Relaxed structures: AlVO4

In AlVO4, one Al atom in 4 was replaced by Mg or Ge. All runs used one cell of 24 atoms, in which the atoms and the lattice relaxed.

AlVO4 (P2/c), relaxed in r2SCAN+D3(BJ)-ATM:
{"group": "P2/c", "cell": {"a": 4.337, "b": 5.343, "c": 4.686, "beta": 90.01}, "sites": [["Al", "2f", 0.5, 0.1623, 0.25], ["O", "4g", 0.2283, 0.3809, 0.4262], ["O", "4g", 0.2674, 0.1201, 0.912], ["V", "2e", 0, 0.3231, 0.75]]}

Mg substituting for Al in AlVO4 (P2/c), 1 in 4, spin-polarized, relaxed in HSE06:
24
Lattice="-4.1907 0 -4.7804 4.5302 0 -4.7029 -4.3604 -5.4193 -0.0388" pbc="T T T"
V -1.883 -3.701 -8.317
Al 0.329 -0.848 -8.328
O -5.112 -4.793 -7.691
O -0.866 -2.006 -7.469
O -2.849 -3.27 -6.893
O 1.295 -0.721 -6.702
V -1.844 -1.762 -6.058
Mg -4.148 -4.449 -5.966
O -0.871 -0.721 -5.152
O 3.538 -0.698 -5.155
O -1.041 -3.383 -5.135
O -5.448 -3.27 -5.038
O -7.546 -4.77 -4.392
O 1.29 -2.006 -4.386
O -2.946 -2.056 -4.326
O -3.185 -4.793 -4.24
V -2.053 -3.72 -3.576
Al 0.095 -0.848 -3.526
O -5.281 -4.77 -2.836
O -1.16 -2.056 -2.825
O -3.065 -3.383 -2.017
O 1.077 -0.698 -1.919
Al -4.318 -4.551 -1.224
V -2.261 -1.762 -1.094

Mg substituting for Al in AlVO4 (P2/c), 1 in 4, spin-polarized, relaxed in PBEsol:
24
Lattice="-4.2163 0 -4.8093 4.5134 0 -4.6925 -4.3649 -5.4163 -0.0584" pbc="T T T"
Al 0.281 -0.867 -8.356
V -1.922 -3.67 -8.343
O -5.15 -4.806 -7.738
O -0.914 -2.027 -7.495
O -2.907 -3.254 -6.896
O 1.265 -0.722 -6.742
Mg -4.179 -4.479 -5.997
V -1.916 -1.752 -6.043
O -1.063 -3.371 -5.152
O 3.514 -0.658 -5.158
O -5.451 -3.254 -5.098
O -0.894 -0.722 -5.135
O -7.571 -4.758 -4.44
O -3.032 -2.091 -4.416
O 1.285 -2.027 -4.383
O -3.208 -4.806 -4.256
V -2.071 -3.697 -3.592
Al 0.09 -0.867 -3.521
O -5.3 -4.758 -2.862
O -1.11 -2.091 -2.768
O -3.079 -3.371 -2.032
O 1.073 -0.658 -1.91
Al -4.328 -4.539 -1.246
V -2.226 -1.752 -1.141

Mg substituting for Al in AlVO4 (P2/c), 1 in 4, spin-polarized, relaxed in r2SCAN:
24
Lattice="-4.2058 0 -4.8059 4.5244 0 -4.7086 -4.3651 -5.4261 -0.0486" pbc="T T T"
Al 0.307 -0.847 -8.355
V -1.904 -3.691 -8.349
O -5.132 -4.81 -7.723
O -0.883 -2.017 -7.505
O -2.882 -3.271 -6.904
O 1.281 -0.719 -6.738
V -1.877 -1.763 -6.074
Mg -4.166 -4.478 -5.995
O -1.045 -3.387 -5.155
O -0.883 -0.719 -5.155
O 3.532 -0.679 -5.161
O -5.45 -3.271 -5.086
O -7.565 -4.774 -4.43
O -2.991 -2.067 -4.371
O 1.281 -2.017 -4.389
O -3.2 -4.81 -4.267
V -2.063 -3.717 -3.592
Al 0.091 -0.847 -3.538
O -5.291 -4.774 -2.852
O -1.135 -2.067 -2.813
O -3.081 -3.387 -2.029
O 1.072 -0.679 -1.926
Al -4.325 -4.56 -1.238
V -2.249 -1.763 -1.111

Mg substituting for Al in AlVO4 (P2/c), 1 in 4, spin-polarized, relaxed in r2SCAN+D3(BJ)-ATM:
24
Lattice="-4.1985 0 -4.7986 4.5128 0 -4.6981 -4.3556 -5.4144 -0.0502" pbc="T T T"
V -1.903 -3.681 -8.335
Al 0.303 -0.845 -8.34
O -5.125 -4.801 -7.71
O -0.883 -2.016 -7.492
O -2.882 -3.262 -6.89
O 1.276 -0.715 -6.726
V -1.877 -1.759 -6.061
Mg -4.159 -4.471 -5.986
O 3.523 -0.675 -5.15
O -1.043 -3.378 -5.146
O -5.436 -3.262 -5.081
O -0.883 -0.715 -5.145
O -7.55 -4.764 -4.425
O -2.988 -2.065 -4.367
O 1.276 -2.016 -4.378
O -3.194 -4.801 -4.262
V -2.06 -3.709 -3.586
Al 0.089 -0.845 -3.531
O -5.282 -4.764 -2.848
O -1.132 -2.065 -2.806
O -3.077 -3.378 -2.027
O 1.069 -0.675 -1.922
Al -4.316 -4.55 -1.237
V -2.243 -1.759 -1.112

Ge substituting for Al in AlVO4 (P2/c), 1 in 4, spin-polarized, relaxed in HSE06:
24
Lattice="-4.2569 0 -4.7728 4.4615 0 -4.5736 -4.3592 -5.3882 -0.0996" pbc="T T T"
V -2.001 -3.677 -8.228
Al 0.126 -0.881 -8.161
O -5.147 -4.802 -7.494
O -1.063 -2.082 -7.369
O -3.039 -3.332 -6.734
O 1.18 -0.688 -6.591
Ge -4.231 -4.499 -5.941
V -2.071 -1.724 -5.893
O -5.423 -3.332 -5.148
O -0.924 -0.688 -5.092
O -1.075 -3.337 -5.043
O 3.446 -0.64 -5.013
O -3.316 -4.802 -4.388
O -7.581 -4.722 -4.438
O -3.108 -2.032 -4.432
O 1.318 -2.082 -4.314
V -2.103 -3.536 -3.555
Al 0.13 -0.881 -3.522
O -5.343 -4.722 -2.871
O -1.097 -2.032 -2.678
O -3.131 -3.337 -2.066
O 1.067 -0.64 -1.898
Al -4.334 -4.469 -1.268
V -2.135 -1.724 -1.217

Ge substituting for Al in AlVO4 (P2/c), 1 in 4, spin-polarized, relaxed in PBEsol:
24
Lattice="-4.239 0 -4.8113 4.4694 0 -4.6343 -4.3542 -5.3555 -0.0885" pbc="T T T"
V -1.975 -3.637 -8.309
Al 0.175 -0.862 -8.275
O -5.17 -4.729 -7.608
O -1.021 -2.056 -7.457
O -3.031 -3.309 -6.796
O 1.169 -0.648 -6.665
Ge -4.21 -4.506 -5.992
V -2.033 -1.753 -5.961
O -5.39 -3.309 -5.188
O -1.065 -3.314 -5.105
O -0.881 -0.648 -5.142
O 3.465 -0.642 -5.084
O -7.59 -4.708 -4.467
O -3.25 -4.729 -4.376
O 1.309 -2.056 -4.35
O -3.072 -2.044 -4.437
V -2.091 -3.51 -3.586
Al 0.113 -0.862 -3.532
O -5.3 -4.708 -2.883
O -1.109 -2.044 -2.736
O -3.117 -3.314 -2.068
O 1.062 -0.642 -1.912
Al -4.325 -4.484 -1.269
V -2.148 -1.753 -1.212

Ge substituting for Al in AlVO4 (P2/c), 1 in 4, spin-polarized, relaxed in r2SCAN:
24
Lattice="-4.254 0 -4.8019 4.4639 0 -4.6064 -4.359 -5.3802 -0.0978" pbc="T T T"
V -1.996 -3.661 -8.281
Al 0.14 -0.865 -8.226
O -5.164 -4.779 -7.558
O -1.044 -2.071 -7.428
O -3.047 -3.332 -6.773
O 1.165 -0.663 -6.638
Ge -4.228 -4.524 -5.978
V -2.063 -1.742 -5.933
O -5.409 -3.332 -5.183
O -1.067 -3.33 -5.085
O -0.903 -0.663 -5.122
O 3.455 -0.639 -5.045
O -7.594 -4.725 -4.468
O -3.292 -4.779 -4.397
O -3.099 -2.034 -4.443
O 1.307 -2.071 -4.332
V -2.101 -3.53 -3.577
Al 0.122 -0.865 -3.534
O -5.325 -4.725 -2.882
O -1.102 -2.034 -2.711
O -3.135 -3.33 -2.069
O 1.061 -0.639 -1.913
Al -4.333 -4.487 -1.274
V -2.139 -1.742 -1.221

Ge substituting for Al in AlVO4 (P2/c), 1 in 4, spin-polarized, relaxed in r2SCAN+D3(BJ)-ATM:
24
Lattice="-4.2453 0 -4.7953 4.4544 0 -4.5997 -4.3499 -5.3684 -0.0978" pbc="T T T"
V -1.992 -3.652 -8.27
Al 0.14 -0.862 -8.216
O -5.156 -4.769 -7.549
O -1.041 -2.068 -7.419
O -3.042 -3.323 -6.764
O 1.163 -0.66 -6.63
Ge -4.219 -4.516 -5.97
V -2.058 -1.74 -5.924
O -5.396 -3.323 -5.176
O -1.063 -3.321 -5.08
O -0.901 -0.66 -5.114
O 3.447 -0.636 -5.039
O -7.579 -4.717 -4.462
O -3.282 -4.769 -4.39
O -3.095 -2.032 -4.437
O 1.302 -2.068 -4.325
V -2.097 -3.523 -3.572
Al 0.121 -0.862 -3.528
O -5.314 -4.717 -2.878
O -1.098 -2.032 -2.707
O -3.13 -3.321 -2.064
O 1.059 -0.636 -1.91
Al -4.324 -4.479 -1.272
V -2.135 -1.74 -1.22
